Relaxed point defects in BaLaSbO (P4/nmm)

Each is one defect in a periodic cell, named by the atoms that it adds and removes. Nearby atoms may have rearranged, and its site needn't be the most stable one. Unless it was free, the lattice is the bulk crystal's, which may come from another functional.

La in place of one O atom (Ba12La13O11Sb12, charge -1), loosely relaxed in r2SCAN+rVV10:
48
Lattice="-4.8974 9.7947 0 -4.8974 -4.8974 -9.564 -4.8974 -4.8974 9.564" pbc="T T T"
O -8.6 1.049 -8.444
Sb -6.171 -6.159 -6.675
La -8.57 6.12 -6.69
Sb -6.158 -1.212 -6.646
La -8.597 1.119 -6.26
La -6.074 -1.267 -3.315
La -6.166 3.714 -3.314
La -11.059 -1.192 -3.174
La -11.013 3.664 -3.25
Sb -8.57 6.12 -3.137
Sb -8.571 -3.667 -2.912
Sb -8.574 1.236 -2.926
Sb -3.668 1.215 -2.928
O -6.077 -6.074 -1.074
O -6.104 -1.224 -1.125
O -6.137 3.672 -1.124
O -6.165 8.522 -1.075
O -10.974 -1.251 -1.016
La -8.573 -8.57 -0.097
Ba -3.696 -1.241 -0.063
Ba -6.12 1.223 -0.067
Ba -8.547 3.689 -0.063
Ba -6.082 -3.649 -0.046
Ba -8.514 -1.225 -0.035
Ba -3.727 3.675 -0.036
Ba -6.16 6.095 -0.046
Ba -8.542 -5.777 0.116
Ba -11.017 -3.674 0.054
Ba -13.496 -1.571 0.112
Ba -10.673 1.217 0.165
Ba -1.571 1.229 0.159
O -3.673 -3.674 0.933
O -8.539 -3.498 1.12
O -8.379 1.248 1.125
O -3.862 1.2 1.125
Sb -10.977 -1.235 2.919
Sb -10.965 3.714 2.892
Sb -6.111 -1.224 2.968
Sb -6.13 3.673 2.97
La -3.671 -3.672 3.165
La -8.541 -3.568 3.304
La -8.482 1.243 3.302
La -3.756 1.204 3.302
La -6.125 -6.111 6.313
Sb -3.672 -3.673 6.363
La -6.08 -1.255 6.389
Sb -8.567 1.217 6.652
O -6.163 -1.198 8.547

La in place of one O atom (Ba12La13O11Sb12, charge +2, atomic moments summing to 1.3 μB), relaxed in r2SCAN+rVV10:
48
Lattice="-4.8974 9.7947 0 -4.8974 -4.8974 -9.564 -4.8974 -4.8974 9.564" pbc="T T T"
O -8.643 1.26 -8.652
Sb -6.193 -1.224 -6.77
Sb -6.18 -6.12 -6.737
La -8.662 1.26 -6.467
La -4.081 -3.648 -6.287
La -6.156 -6.137 -3.32
La -6.21 -1.26 -3.347
La -11.043 -1.199 -3.334
La -6.219 3.358 -3.302
Sb -8.635 -3.683 -3.034
Sb -3.819 -3.671 -2.963
Sb -8.649 1.161 -3.037
Sb -3.722 1.238 -3.031
O -6.165 -1.257 -1.175
O -11.09 -1.209 -1.158
O -6.186 3.619 -1.155
O -6.165 -6.153 -1.138
O -1.271 -1.157 -1.142
Ba -8.625 -6.082 -0.177
Ba -6.182 6.124 -0.229
Ba -11.07 -3.658 -0.113
Ba -6.145 -3.687 -0.092
Ba -8.604 -1.252 -0.128
Ba -13.529 -1.22 -0.138
Ba -3.714 -1.233 -0.087
Ba -6.118 1.17 -0.12
Ba -1.33 1.291 -0.111
Ba -8.6 3.658 -0.085
Ba -3.752 3.7 -0.103
Ba -11.023 1.214 -0.029
O -8.61 -3.695 0.949
O -8.561 1.209 0.932
O -3.69 -3.687 0.96
O -3.706 1.231 0.956
Sb -6.174 -6.072 2.79
Sb -11.056 -1.317 2.753
Sb -6.097 -1.269 2.821
Sb -6.111 3.696 2.815
La -8.62 -3.705 3.117
La -3.656 -3.653 3.124
La -8.214 1.201 3.071
La -3.701 1.236 3.143
La -11.232 1.188 4.572
La -6.162 -1.188 6.207
La -6.148 -5.803 6.272
Sb -8.649 1.257 6.469
Sb -3.709 -3.618 6.59
O -6.195 -1.189 8.381

La in place of one O atom (Ba12La13O11Sb12, charge +4, atomic moments summing to 0.6 μB), loosely relaxed in r2SCAN+rVV10:
48
Lattice="-4.8974 9.7947 0 -4.8974 -4.8974 -9.564 -4.8974 -4.8974 9.564" pbc="T T T"
O -8.54 1.208 -8.526
Sb -5.955 -5.911 -6.757
Sb -5.825 -1.512 -6.779
La -8.663 1.404 -6.377
La -3.641 -3.566 -5.325
La -10.877 -1.325 -3.394
La -6.086 -6.084 -3.314
La -6.182 -1.17 -3.227
La -6.075 3.63 -3.227
Sb -8.519 -3.673 -3.014
Sb -8.5 1.229 -3.041
Sb -3.749 1.216 -3.04
Sb -8.569 6.108 -2.459
O -10.955 -1.292 -1.214
O -1.279 -1.241 -1.19
O -10.966 3.685 -1.177
O -6.112 -1.261 -1.081
O -6.13 3.708 -1.081
Ba -13.45 -1.499 -0.5
Ba -8.574 -5.905 -0.416
Ba -10.729 1.191 -0.423
Ba -1.538 1.252 -0.444
Ba -11.005 -3.678 0.02
Ba -8.517 -1.277 -0.003
Ba -6.119 1.228 -0.031
Ba -3.72 3.736 -0.004
Ba -6.084 -3.7 0.079
Ba -3.72 -1.251 0.091
Ba -8.53 3.697 0.098
Ba -6.166 6.148 0.087
O -8.599 -3.655 1.045
O -8.535 1.204 1.01
O -3.711 1.244 1.011
O -3.673 -3.67 1.227
La -13.517 1.121 1.502
Sb -11.329 -0.927 2.789
Sb -11.191 3.473 2.802
Sb -6.14 -1.262 2.893
Sb -6.105 3.714 2.889
La -8.472 -3.83 3.198
La -8.609 1.221 3.17
La -3.627 1.237 3.17
La -3.671 -3.667 3.346
La -6.133 -6.132 6.237
La -6.22 -1.12 6.181
Sb -8.615 1.198 6.532
Sb -8.57 6.119 6.764
O -6.17 -1.162 8.362

La in place of one Sb atom (Ba12La13O12Sb11, charge +2, atomic moments summing to 0.8 μB), loosely relaxed in r2SCAN+rVV10:
48
Lattice="-4.8974 9.7947 0 -4.8974 -4.8974 -9.564 -4.8974 -4.8974 9.564" pbc="T T T"
O -8.568 1.121 -8.453
Sb -11.047 3.555 -6.621
Sb -6.059 -1.3 -6.511
La -8.532 5.743 -6.409
La -8.61 1.147 -6.281
La -3.771 -1.847 -4.31
La -6.217 -6.119 -3.211
La -11.002 -1.283 -3.201
La -5.991 3.542 -3.228
La -6.576 -1.158 -3.126
Sb -8.656 -3.725 -2.857
Sb -3.659 1.115 -2.881
Sb -8.644 1.301 -2.884
O -6.159 3.672 -1.075
O -6.09 8.524 -1.084
O -6.091 -6.07 -1.038
O -11.024 -1.242 -1.018
O -6.208 -1.213 -0.974
Ba -3.685 -1.231 -0.063
Ba -6.164 -3.657 0.034
Ba -13.424 -1.348 0.017
Ba -11.022 1.216 0.001
Ba -1.216 1.159 0.049
Ba -8.567 3.622 0.049
Ba -3.68 3.607 0.045
Ba -6.095 6.097 0.005
Ba -8.564 -6.174 0.12
Ba -11 -3.732 0.064
Ba -8.636 -1.23 0.119
Ba -6.132 1.2 0.131
O -13.463 1.087 1.024
O -8.587 6.088 1.004
O -8.56 -3.706 1.102
O -8.602 1.217 1.131
O -3.657 1.171 1.114
Sb -11.017 -1.326 2.981
Sb -6.089 -1.235 2.993
Sb -6.147 3.645 2.978
Sb -11.108 3.576 3.082
La -8.549 6.129 3.208
La -8.479 -3.54 3.265
La -3.64 1.136 3.297
La -8.578 1.178 3.309
La -6.073 -1.216 6.4
La -10.549 3.846 6.359
Sb -8.538 1.154 6.694
Sb -8.477 6.202 6.666
O -6.119 -1.291 8.591

La in place of one Sb atom (Ba12La13O12Sb11, charge +4, atomic moments summing to 0.7 μB), loosely relaxed in r2SCAN+rVV10:
48
Lattice="-4.8974 9.7947 0 -4.8974 -4.8974 -9.564 -4.8974 -4.8974 9.564" pbc="T T T"
O -8.501 1.231 -8.413
Sb -6.028 -6.015 -6.489
Sb -6.05 -1.333 -6.476
La -8.095 6.092 -6.408
La -8.533 1.278 -6.26
La -5.667 -3.663 -4.384
La -11.016 -1.279 -3.205
La -6.235 -0.674 -3.159
La -11.283 3.184 -3.184
La -5.909 3.623 -3.22
Sb -8.444 -3.692 -2.908
Sb -8.604 1.323 -2.858
Sb -3.608 1.288 -2.85
O -6.055 -1.21 -1.072
O -10.988 3.678 -1.094
O -6.148 3.761 -1.072
O -10.953 -1.269 -1.035
O -6.165 8.506 -1.037
Ba -6.124 -3.671 -0.002
Ba -13.418 -1.251 -0.009
Ba -3.681 -1.152 0.04
Ba -10.902 1.169 0.012
Ba -8.572 3.66 0.007
Ba -3.628 3.687 0.045
Ba -8.514 -6.149 0.056
Ba -10.956 -3.678 0.086
Ba -8.5 -1.227 0.083
Ba -6.112 1.309 0.086
Ba -6.041 6.115 0.107
Ba -1.168 1.199 0.155
O -3.643 -3.639 0.994
O -8.504 -3.706 1.114
O -13.324 1.199 1.07
O -8.514 1.233 1.108
O -3.657 1.247 1.109
Sb -10.904 -1.274 2.975
Sb -6.099 -1.245 2.98
Sb -10.905 3.69 2.951
Sb -6.117 3.745 2.976
La -3.701 -3.682 3.199
La -3.927 1.252 3.25
La -8.436 -3.701 3.291
La -8.494 1.231 3.294
La -6.116 -1.263 6.412
La -10.938 3.729 6.367
Sb -8.549 1.22 6.686
Sb -8.646 5.978 6.697
O -6.058 -1.242 8.594

La in place of one Sb atom (Ba12La13O12Sb11, charge +6), relaxed in r2SCAN+rVV10:
48
Lattice="-4.8974 9.7947 0 -4.8974 -4.8974 -9.564 -4.8974 -4.8974 9.564" pbc="T T T"
O -8.523 1.229 -8.38
La -8.417 6.198 -6.467
Sb -5.995 -5.962 -6.417
Sb -6.011 -1.328 -6.433
La -8.523 1.259 -6.243
La -11.179 2.785 -3.456
La -6.119 -0.547 -3.386
La -5.678 -3.881 -3.191
La -11.082 -1.359 -3.172
La -5.831 3.614 -3.2
Sb -8.704 -3.621 -2.89
Sb -3.58 1.289 -2.831
Sb -8.565 1.248 -2.739
O -5.385 -2.114 -1.89
O -5.81 -5.574 -1.69
O -1.317 -1.313 -1.077
O -6.204 3.79 -1.068
O -10.999 -1.225 -0.975
Ba -8.478 -6.046 -0.161
Ba -13.477 -1.246 0.035
Ba -8.564 -1.224 0.021
Ba -3.668 -1.149 -0.015
Ba -8.612 3.652 -0.035
Ba -11.006 -3.664 0.127
Ba -10.968 1.16 0.086
Ba -1.198 1.241 0.078
Ba -3.608 3.7 0.067
Ba -6.037 6.107 0.155
Ba -6.107 1.409 0.262
Ba -6.137 -3.626 0.361
O -8.511 -8.501 1.008
O -8.526 6.153 1.025
O -8.591 -3.663 1.135
O -8.562 1.235 1.11
O -3.648 1.25 1.13
Sb -6.098 -1.198 2.921
Sb -10.989 3.69 2.916
Sb -11.008 -1.178 3.021
Sb -6.109 3.741 3.021
La -8.565 6.083 3.219
La -8.519 -3.638 3.3
La -8.569 1.234 3.302
La -3.683 1.242 3.304
La -10.883 3.747 6.342
La -6.137 -1.174 6.371
Sb -3.809 -3.804 6.734
Sb -8.596 1.217 6.71
O -6.047 -1.215 8.562

La in place of one Sb atom (Ba12La13O12Sb11, charge -2), loosely relaxed in r2SCAN+rVV10:
48
Lattice="-4.8974 9.7947 0 -4.8974 -4.8974 -9.564 -4.8974 -4.8974 9.564" pbc="T T T"
O -8.569 1.235 -8.492
Sb -6.156 -1.187 -6.655
Sb -6.158 -6.16 -6.645
La -3.681 -3.682 -6.294
La -8.555 1.277 -6.304
La -3.682 -3.682 -3.366
La -10.943 3.725 -3.267
La -10.997 -1.235 -3.241
La -6.128 -1.231 -3.224
La -6.12 3.666 -3.232
Sb -8.601 -3.691 -2.915
Sb -8.555 1.176 -2.918
Sb -3.689 1.267 -2.915
O -11.023 -1.222 -1.055
O -1.212 -1.207 -1.055
O -11.031 3.647 -1.052
O -6.156 -1.209 -1.009
O -6.089 3.651 -1.018
Ba -8.57 -6.137 -0.016
Ba -11.018 -3.675 0.003
Ba -6.152 -3.687 -0.006
Ba -13.469 -1.216 -0.012
Ba -8.578 -1.226 0.032
Ba -3.672 -1.202 -0.001
Ba -11.031 1.219 0.003
Ba -6.12 1.221 0.043
Ba -1.217 1.223 0.001
Ba -8.571 3.643 0.003
Ba -3.672 3.668 0.034
Ba -6.095 6.128 -0.006
O -8.574 -8.574 1.016
O -3.674 -3.675 0.982
O -8.573 -3.693 1.077
O -8.577 1.204 1.081
O -3.667 1.237 1.086
Sb -6.097 -6.08 2.924
Sb -10.989 -1.275 2.926
Sb -6.121 -1.237 2.945
Sb -6.117 3.676 2.957
La -8.567 6.116 3.204
La -8.592 -3.732 3.266
La -8.633 1.22 3.27
La -3.615 1.221 3.275
La -6.182 -6.159 6.297
La -6.142 -1.217 6.329
Sb -8.569 6.116 6.606
Sb -8.542 1.242 6.665
O -6.122 -1.231 8.515

La in place of one Sb atom (Ba12La13O12Sb11, charge -4, atomic moments summing to 0.9 μB), relaxed in r2SCAN+rVV10:
48
Lattice="-4.8974 9.7947 0 -4.8974 -4.8974 -9.564 -4.8974 -4.8974 9.564" pbc="T T T"
O -8.578 1.237 -8.503
Sb -6.168 -1.188 -6.662
Sb -11.04 3.633 -6.65
La -3.684 -3.636 -6.31
La -8.543 1.271 -6.309
La -3.817 -3.46 -3.441
La -10.901 3.741 -3.264
La -6.126 -1.263 -3.242
La -11.014 -1.243 -3.229
La -6.122 3.683 -3.232
Sb -8.616 -3.688 -2.913
Sb -8.547 1.176 -2.916
Sb -3.691 1.271 -2.915
O -11.025 -1.22 -1.041
O -6.161 -1.206 -0.989
O -11.034 3.641 -1.036
O -6.094 3.649 -1.008
O -6.099 8.588 -1.028
Ba -8.563 -6.133 -0.032
Ba -11.018 -3.68 0.002
Ba -6.113 -3.684 0.016
Ba -13.474 -1.219 -0.014
Ba -8.572 -1.243 0.02
Ba -3.675 -1.23 0.004
Ba -11.014 1.224 0.004
Ba -6.121 1.216 0.033
Ba -1.224 1.213 -0.007
Ba -8.566 3.681 -0.005
Ba -3.676 3.672 0.014
Ba -6.133 6.129 -0.002
O -13.46 1.218 0.964
O -8.561 -3.709 1.07
O -3.674 -3.675 1.064
O -8.564 1.2 1.082
O -3.671 1.237 1.089
Sb -10.965 -1.286 2.903
Sb -10.965 3.692 2.905
Sb -6.121 -1.228 2.967
Sb -6.111 3.666 2.958
La -8.584 -3.759 3.27
La -3.679 -3.68 3.258
La -8.636 1.222 3.274
La -3.59 1.205 3.281
La -6.123 -1.239 6.33
La -11.109 3.544 6.297
Sb -3.688 -3.668 6.615
Sb -8.523 1.211 6.646
O -6.121 -1.237 8.525

La in place of one Sb atom (Ba12La13O12Sb11, charge +3, atomic moments summing to 0.3 μB), loosely relaxed in r2SCAN+rVV10:
48
Lattice="-4.8974 9.7947 0 -4.8974 -4.8974 -9.564 -4.8974 -4.8974 9.564" pbc="T T T"
O -8.501 1.244 -8.422
Sb -6.038 -6.007 -6.49
Sb -6.094 -1.276 -6.526
La -8.119 6.073 -6.382
La -8.516 1.295 -6.261
La -5.69 -3.563 -4.465
La -11.008 -1.257 -3.2
La -11.288 3.219 -3.188
La -5.887 3.601 -3.204
La -6.215 -0.725 -3.144
Sb -8.436 -3.686 -2.927
Sb -8.583 1.317 -2.874
Sb -3.598 1.287 -2.854
O -10.999 3.661 -1.08
O -6.128 3.756 -1.055
O -10.959 -1.263 -1.027
O -6.076 -1.193 -1.027
O -6.154 8.516 -1.022
Ba -6.119 -3.675 -0.027
Ba -13.423 -1.239 -0.008
Ba -3.682 -1.166 0.034
Ba -10.904 1.169 0.015
Ba -8.572 3.66 -0.005
Ba -8.522 -6.152 0.056
Ba -10.956 -3.676 0.073
Ba -8.503 -1.232 0.097
Ba -6.107 1.309 0.086
Ba -3.623 3.684 0.075
Ba -6.039 6.116 0.102
Ba -1.174 1.201 0.166
O -8.536 6.148 0.995
O -8.498 -3.71 1.109
O -13.326 1.208 1.071
O -8.512 1.235 1.105
O -3.659 1.233 1.112
Sb -10.898 3.679 2.94
Sb -10.898 -1.265 2.982
Sb -6.107 -1.26 2.989
Sb -6.104 3.729 2.982
La -8.597 6.09 3.197
La -8.432 -3.726 3.289
La -8.498 1.237 3.291
La -3.908 1.183 3.268
La -6.131 -1.277 6.418
La -10.958 3.726 6.374
Sb -8.541 1.22 6.683
Sb -8.644 5.993 6.684
O -6.062 -1.242 8.603

La in place of one Sb atom (Ba12La13O12Sb11, charge +1, atomic moments summing to 0.5 μB), loosely relaxed in r2SCAN+rVV10:
48
Lattice="-4.8974 9.7947 0 -4.8974 -4.8974 -9.564 -4.8974 -4.8974 9.564" pbc="T T T"
O -8.569 1.121 -8.456
Sb -11.047 3.549 -6.627
Sb -6.048 -1.294 -6.521
La -8.548 5.76 -6.369
La -8.6 1.148 -6.281
La -3.706 -1.883 -4.253
La -6.196 -6.105 -3.209
La -11.034 -1.278 -3.202
La -6.018 3.591 -3.228
La -6.568 -1.154 -3.14
Sb -8.655 -3.723 -2.862
Sb -3.655 1.125 -2.881
Sb -8.637 1.293 -2.888
O -6.146 3.663 -1.063
O -6.098 -6.076 -1.03
O -11.024 -1.244 -1.014
O -6.199 -1.212 -0.985
O -6.091 8.541 -1.044
Ba -3.683 -1.236 -0.055
Ba -6.156 -3.658 0.028
Ba -13.429 -1.34 0.018
Ba -11.024 1.214 0
Ba -8.567 3.63 0.033
Ba -3.68 3.607 0.037
Ba -6.104 6.1 -0.004
Ba -8.561 -6.179 0.114
Ba -11.002 -3.731 0.053
Ba -8.631 -1.236 0.105
Ba -6.133 1.199 0.116
Ba -1.212 1.169 0.064
O -13.456 1.087 1.037
O -8.583 6.085 1.013
O -8.558 -3.71 1.093
O -8.598 1.212 1.124
O -3.659 1.172 1.115
Sb -11.019 -1.326 2.962
Sb -6.099 -1.239 2.993
Sb -6.142 3.643 2.969
Sb -6.21 -6.199 3.053
La -8.549 6.119 3.217
La -8.516 -3.567 3.265
La -3.64 1.133 3.298
La -8.597 1.181 3.307
La -6.074 -1.234 6.396
La -10.616 3.86 6.371
Sb -8.521 1.143 6.693
Sb -8.459 6.183 6.656
O -6.111 -1.289 8.591

La in place of one Sb atom (Ba12La13O12Sb11, charge +5, atomic moments summing to 0.2 μB), loosely relaxed in r2SCAN+rVV10:
48
Lattice="-4.8974 9.7947 0 -4.8974 -4.8974 -9.564 -4.8974 -4.8974 9.564" pbc="T T T"
O -8.533 1.225 -8.42
Sb -6.001 -6.001 -6.483
Sb -6.01 -1.338 -6.456
La -8.407 6.153 -6.414
La -8.569 1.269 -6.278
La -6.227 -0.446 -3.396
La -11.306 3.005 -3.42
La -11.045 -1.35 -3.216
La -5.919 3.713 -3.208
La -5.5 -3.643 -2.99
Sb -8.663 -3.727 -2.932
Sb -8.673 1.341 -2.816
Sb -3.634 1.31 -2.837
O -5.712 -5.418 -1.656
O -5.729 -1.857 -1.626
O -6.187 8.502 -1.061
O -10.941 -1.249 -1.017
O -6.162 3.74 -1.049
Ba -8.506 -6.085 -0.085
Ba -8.453 -1.28 -0.132
Ba -13.461 -1.248 0.001
Ba -3.666 -1.177 0.003
Ba -8.573 3.634 -0.044
Ba -11 -3.658 0.105
Ba -10.943 1.105 0.094
Ba -1.191 1.21 0.073
Ba -3.609 3.684 0.052
Ba -6.049 6.102 0.113
Ba -6.076 1.337 0.177
Ba -6.137 -3.684 0.487
O -13.395 1.263 1.036
O -8.509 6.128 1.042
O -8.605 -3.682 1.143
O -8.525 1.177 1.057
O -3.639 1.223 1.113
Sb -6.078 -1.215 2.946
Sb -10.961 3.643 2.932
Sb -11.002 -1.213 2.982
Sb -6.09 3.693 2.983
La -8.527 6.027 3.238
La -8.561 -3.613 3.313
La -8.519 1.19 3.253
La -3.663 1.222 3.298
La -10.952 3.676 6.339
La -6.12 -1.212 6.374
Sb -8.562 1.226 6.698
Sb -8.693 5.946 6.721
O -6.044 -1.241 8.573

La in place of one Sb atom (Ba12La13O12Sb11, charge -1, atomic moments summing to 0.5 μB), relaxed in r2SCAN+rVV10:
48
Lattice="-4.8974 9.7947 0 -4.8974 -4.8974 -9.564 -4.8974 -4.8974 9.564" pbc="T T T"
O -8.558 1.231 -8.482
Sb -6.155 -6.152 -6.669
Sb -6.125 -1.218 -6.615
La -3.697 -3.697 -6.384
La -8.576 1.283 -6.302
La -8.654 5.993 -3.394
La -6.115 -6.09 -3.272
La -11.002 -1.24 -3.227
La -6.249 -1.157 -3.213
La -5.999 3.556 -3.211
Sb -8.615 -3.677 -2.913
Sb -8.561 1.195 -2.907
Sb -3.663 1.241 -2.912
O -1.198 -1.193 -1.057
O -11.025 3.663 -1.055
O -11.017 -1.218 -1.039
O -6.132 -1.226 -1.021
O -6.109 3.671 -1.021
Ba -8.568 -6.12 -0.032
Ba -11.019 -3.676 0.018
Ba -6.16 -3.682 0.018
Ba -13.46 -1.224 -0.02
Ba -8.581 -1.224 0.039
Ba -3.663 -1.196 0.004
Ba -11.015 1.23 -0.005
Ba -1.227 1.23 0.008
Ba -8.572 3.636 0.013
Ba -3.669 3.675 0.04
Ba -6.085 6.137 0.014
Ba -6.121 1.218 0.064
O -8.569 -8.569 0.989
O -8.573 6.117 0.96
O -8.583 -3.68 1.08
O -8.574 1.208 1.087
O -3.672 1.238 1.086
Sb -10.995 3.694 2.912
Sb -11.019 -1.221 2.955
Sb -6.118 -1.232 2.954
Sb -6.129 3.675 2.953
La -3.67 -3.671 3.188
La -8.572 -3.734 3.26
La -8.619 1.221 3.272
La -3.625 1.219 3.271
La -6.129 -1.199 6.335
La -11.006 3.677 6.306
Sb -8.54 1.234 6.649
Sb -8.553 6.129 6.594
O -6.123 -1.228 8.523

La in place of one Sb atom (Ba12La13O12Sb11, charge -3, atomic moments summing to 0.4 μB), loosely relaxed in r2SCAN+rVV10:
48
Lattice="-4.8974 9.7947 0 -4.8974 -4.8974 -9.564 -4.8974 -4.8974 9.564" pbc="T T T"
O -8.57 1.229 -8.502
Sb -6.16 -1.192 -6.652
Sb -11.042 3.63 -6.639
La -3.717 -3.612 -6.315
La -8.538 1.259 -6.312
La -3.859 -3.453 -3.378
La -6.14 -1.232 -3.251
La -10.889 3.721 -3.263
La -10.991 -1.246 -3.224
La -6.107 3.676 -3.241
Sb -8.621 -3.688 -2.919
Sb -8.558 1.186 -2.913
Sb -3.691 1.25 -2.921
O -11.023 -1.22 -1.041
O -6.165 -1.204 -1.007
O -11.019 3.646 -1.042
O -6.097 3.654 -1.026
O -6.101 8.569 -1.033
Ba -8.56 -6.136 -0.031
Ba -11.015 -3.684 0.001
Ba -6.126 -3.681 0.007
Ba -13.47 -1.221 -0.011
Ba -8.57 -1.241 0.029
Ba -3.675 -1.219 0.001
Ba -11.016 1.225 0.005
Ba -6.118 1.217 0.028
Ba -1.219 1.207 -0.009
Ba -8.562 3.674 0.011
Ba -3.676 3.666 0.014
Ba -6.12 6.125 0.008
O -3.677 -3.668 1.042
O -13.46 1.217 0.982
O -8.565 -3.705 1.074
O -8.567 1.204 1.074
O -3.668 1.234 1.082
Sb -10.978 -1.262 2.927
Sb -10.964 3.688 2.913
Sb -6.124 -1.229 2.96
Sb -6.121 3.66 2.958
La -3.677 -3.671 3.243
La -8.576 -3.762 3.272
La -8.617 1.212 3.263
La -3.589 1.213 3.273
La -6.112 -1.252 6.334
La -11.086 3.536 6.299
Sb -3.704 -3.657 6.611
Sb -8.536 1.221 6.634
O -6.119 -1.241 8.528

La in place of one Ba atom (Ba11La13O12Sb12, charge +1), relaxed in r2SCAN+rVV10:
48
Lattice="-4.8974 9.7947 0 -4.8974 -4.8974 -9.564 -4.8974 -4.8974 9.564" pbc="T T T"
O -8.592 1.208 -8.522
Sb -6.115 -1.251 -6.67
Sb -6.118 -6.104 -6.641
La -8.548 6.11 -6.367
La -8.595 1.209 -6.342
La -6.131 -1.258 -3.259
La -6.137 3.664 -3.261
La -11.046 -1.172 -3.238
La -11.039 3.613 -3.236
Sb -8.611 6.073 -2.967
Sb -8.592 -3.678 -2.931
Sb -8.599 1.209 -2.945
Sb -3.698 1.221 -2.948
O -6.128 -1.257 -1.076
O -1.261 -1.218 -1.076
O -6.133 3.659 -1.08
O -11.05 -0.98 -0.994
O -11.038 3.421 -0.992
Ba -8.637 -6.089 -0.036
Ba -6.138 -3.723 0.005
Ba -11.051 -3.631 0.007
Ba -13.531 -1.254 -0.031
Ba -8.556 -1.26 -0.038
Ba -3.697 -1.224 -0.03
La -11.045 1.22 -0.008
Ba -6.165 1.209 -0.022
Ba -1.224 1.23 -0.021
Ba -8.558 3.695 -0.034
Ba -3.696 3.665 -0.033
Ba -6.146 6.116 -0.01
O -8.595 -3.676 1.041
O -3.702 -3.665 1.041
O -13.252 1.218 0.951
O -8.839 1.225 0.951
O -3.696 1.22 1.025
Sb -6.149 -6.137 2.901
Sb -11.046 -1.215 2.904
Sb -6.178 -1.202 2.897
Sb -6.18 3.649 2.928
La -8.597 -3.673 3.227
La -3.702 -3.657 3.219
La -8.642 1.221 3.198
La -3.697 1.22 3.207
La -6.158 -6.116 6.307
La -6.159 -1.203 6.304
Sb -3.693 -3.665 6.62
Sb -8.579 1.263 6.597
O -6.162 -1.2 8.487
